Relaxed structures: Si0.90625Sn0.09375/Si on Si(001)

Each layer is strained to the substrate's lattice, and an alloy is one quasirandom cell.

A superlattice of the two layers (Si93Sn3), relaxed in r2SCAN:
96
Lattice="7.682 0 0 0 7.682 0 0 0 33.1217" pbc="T T T"
Si 7.663 0 0.733
Si 3.849 3.838 0.745
Si 3.862 7.677 0.722
Si 7.676 3.834 0.755
Si 1.927 0.002 2.045
Si 1.927 3.831 2.105
Si 5.757 3.841 2.135
Si 5.756 7.673 2.13
Si 1.937 1.883 3.441
Si 1.922 5.79 3.416
Si 5.749 1.914 3.5
Si 5.759 5.758 3.519
Si 0.029 1.888 4.806
Si 0.054 5.779 4.829
Si 3.786 5.779 4.836
Si 3.815 1.89 4.869
Si 0.145 3.818 6.115
Si 0.032 0.009 6.226
Si 3.694 3.849 6.166
Si 3.816 7.657 6.274
Sn 5.782 3.916 7.562
Si 5.789 7.614 7.566
Si 1.9 0.02 7.676
Si 1.893 3.812 7.664
Si 1.81 5.758 8.987
Si 1.912 1.917 9.117
Si 5.896 5.887 9.09
Sn 5.746 1.813 9.238
Si 0.041 5.793 10.526
Sn 3.824 5.785 10.524
Si 0.14 1.911 10.649
Si 3.681 1.905 10.668
Si 0.027 3.872 11.94
Si 0.058 7.668 11.982
Si 3.785 0.086 12.098
Si 3.813 3.763 12.054
Si 5.787 0.024 13.339
Si 5.786 3.824 13.335
Si 1.893 3.858 13.392
Si 1.893 7.674 13.448
Si 5.794 1.925 14.735
Si 5.763 5.764 14.696
Si 1.888 1.938 14.765
Si 1.915 5.752 14.783
Si 3.848 1.929 16.085
Si 7.674 1.929 16.143
Si 3.859 5.76 16.101
Si 7.66 5.759 16.111
Si 3.848 0.007 17.459
Si 3.852 3.84 17.468
Si 7.669 3.851 17.492
Si 7.673 7.677 17.483
Si 5.755 0.003 18.845
Si 1.925 3.847 18.834
Si 1.925 7.68 18.83
Si 5.755 3.842 18.855
Si 1.922 1.921 20.197
Si 5.759 1.92 20.213
Si 1.926 5.764 20.204
Si 5.755 5.766 20.212
Si 0.003 1.921 21.569
Si 3.837 1.921 21.573
Si 0.001 5.763 21.567
Si 3.839 5.763 21.578
Si 0.001 0.001 22.935
Si 3.839 0.002 22.94
Si 0.001 3.842 22.934
Si 3.839 3.841 22.939
Si 1.919 0 24.303
Si 5.762 0.001 24.302
Si 1.919 3.841 24.303
Si 5.762 3.84 24.302
Si 1.92 1.92 25.668
Si 5.762 1.92 25.669
Si 1.92 5.762 25.667
Si 5.762 5.762 25.668
Si 0.001 1.919 27.034
Si 3.84 1.919 27.033
Si 0.002 5.761 27.033
Si 3.839 5.761 27.033
Si 0.004 3.84 28.396
Si 3.838 3.84 28.397
Si 0.002 7.68 28.4
Si 3.839 7.68 28.401
Si 1.92 3.838 29.768
Si 5.763 3.84 29.752
Si 1.92 7.68 29.771
Si 5.763 7.679 29.763
Si 1.92 1.92 31.139
Si 5.763 1.924 31.118
Si 1.919 5.758 31.137
Si 5.765 5.753 31.122
Si 3.853 1.923 32.492
Si 7.671 1.923 32.496
Si 3.85 5.753 32.49
Si 7.675 5.753 32.501
